Relaxed structures from a DFT study of one Li atom on free-standing pristine monolayer 1T-HfS2

They can include metastable forms and reference structures, such as a clean host or a free molecule. Learned potentials proposed many of the starting structures, and made any amorphous part.

A slab (Hf16LiS32, net moment 1 μB), relaxed in r2SCAN+rVV10:
49
Lattice="14.5334 0 0 -7.2667 12.5863 0 0 0 17" pbc="T T F"
S 6.362 12.063 6.44
S 0.935 2.624 6.455
S 4.559 2.634 6.523
S 8.161 2.631 6.506
S 11.781 2.631 6.478
S -0.909 5.766 6.485
S 2.74 5.761 6.508
S 6.359 5.752 6.518
S 9.975 5.762 6.51
S -2.73 8.918 6.477
S 0.911 8.919 6.49
S 4.555 8.891 6.458
S 8.167 8.892 6.477
S -4.527 12.084 6.469
S -0.909 12.081 6.508
S 2.706 12.087 6.472
Hf -0.908 1.607 7.826
Hf -6.334 10.997 7.827
Hf 4.512 10.999 7.822
Hf 2.752 1.593 7.923
Hf 9.953 1.595 7.927
Hf -2.727 4.73 7.926
Hf 0.908 4.732 7.927
Hf 6.354 7.827 7.925
Hf -4.535 7.863 7.931
Hf -0.913 7.868 7.916
Hf 2.715 7.863 7.928
Hf -2.718 11.014 7.93
Hf 0.896 11.008 7.927
Hf 6.355 1.572 7.979
Hf 4.535 4.72 7.975
Hf 8.176 4.723 7.981
S 0.885 0.513 9.347
S -0.912 3.644 9.339
S -4.57 9.979 9.341
S 2.744 9.978 9.338
S 4.521 0.516 9.399
S 8.187 0.513 9.383
S 11.831 0.508 9.359
S 2.707 3.663 9.387
S 6.352 3.671 9.409
S 10.006 3.662 9.389
S -2.724 6.818 9.366
S 0.904 6.818 9.377
S 4.538 6.835 9.382
S 8.17 6.836 9.399
S -0.909 9.962 9.369
S 6.355 9.993 9.351
Li 6.357 12.064 10.56

A slab (Hf16LiS32, net moment 1 μB), relaxed in r2SCAN+rVV10:
49
Lattice="14.5334 0 0 -7.2667 12.5863 0 0 0 17" pbc="T T F"
S 0.907 2.618 6.445
S -2.735 8.923 6.449
S 4.547 8.922 6.449
S 8.17 8.859 6.379
S -4.496 12.1 6.374
S 6.307 12.097 6.363
S 4.566 2.635 6.478
S 8.172 2.627 6.49
S 11.778 2.633 6.474
S 6.364 5.747 6.476
S 9.979 5.747 6.468
S -0.918 5.768 6.47
S 2.731 5.768 6.468
S 0.907 8.927 6.47
S -0.894 12.088 6.466
S 2.704 12.088 6.471
Hf 8.171 11.013 7.603
Hf 2.745 1.592 7.869
Hf 6.367 1.579 7.942
Hf 9.981 1.578 7.94
Hf 13.6 1.593 7.865
Hf -2.726 4.72 7.917
Hf 0.906 4.724 7.894
Hf 4.537 4.719 7.921
Hf 8.174 4.71 7.944
Hf 6.35 7.835 7.871
Hf 9.996 7.836 7.868
Hf -0.908 7.868 7.895
Hf 2.721 7.869 7.896
Hf -2.696 11.029 7.869
Hf 0.906 11.014 7.917
Hf 4.51 11.028 7.867
S 0.906 0.452 9.267
S 4.513 0.506 9.348
S 11.835 0.507 9.345
S -0.904 3.651 9.339
S 2.717 3.652 9.338
S -2.736 6.829 9.333
S 0.906 6.816 9.346
S 4.552 6.83 9.336
S 8.174 6.847 9.348
S -4.605 10 9.272
S -0.925 9.964 9.335
S 2.741 9.966 9.339
S 6.418 10.001 9.269
S 8.175 0.513 9.372
S 6.35 3.672 9.38
S 10 3.673 9.374
Li 8.177 11.007 10.637

A slab (Hf16LiS32, net moment 1 μB), relaxed in r2SCAN+rVV10:
49
Lattice="14.5334 0 0 -7.2667 12.5863 0 0 0 17" pbc="T T F"
S 0.816 2.638 6.379
S 4.556 2.631 6.353
S -4.574 11.977 6.383
S 8.156 2.623 6.473
S 11.752 2.621 6.456
S 2.681 5.74 6.464
S 9.952 5.747 6.503
S -0.972 5.755 6.48
S 6.349 5.753 6.473
S -2.769 8.871 6.48
S 0.86 8.889 6.461
S 4.509 8.89 6.47
S 8.145 8.869 6.456
S -0.956 12.04 6.464
S 2.685 12.049 6.471
S 6.321 12.042 6.462
Hf 2.687 1.556 7.599
Hf 6.35 1.564 7.864
Hf 9.953 1.553 7.921
Hf 13.553 1.566 7.87
Hf 0.845 4.721 7.877
Hf 4.528 4.722 7.862
Hf 8.146 4.705 7.942
Hf 11.76 4.705 7.943
Hf -0.949 7.846 7.93
Hf 6.32 7.848 7.921
Hf 9.952 7.836 7.944
Hf 2.687 7.853 7.898
Hf -2.759 10.963 7.88
Hf 0.875 10.991 7.897
Hf 4.501 10.991 7.893
Hf 8.131 10.959 7.87
S 0.934 0.542 9.279
S 4.442 0.546 9.271
S 11.788 0.504 9.337
S -0.923 3.634 9.338
S 2.691 3.577 9.27
S 6.294 3.635 9.331
S 0.878 6.779 9.342
S 2.688 9.946 9.339
S -4.582 9.974 9.339
S -0.958 9.962 9.342
S 6.328 9.961 9.336
S 8.115 0.509 9.351
S 9.951 3.642 9.375
S -2.759 6.8 9.394
S 4.497 6.776 9.35
S 8.128 6.799 9.376
Li 2.677 1.549 10.647
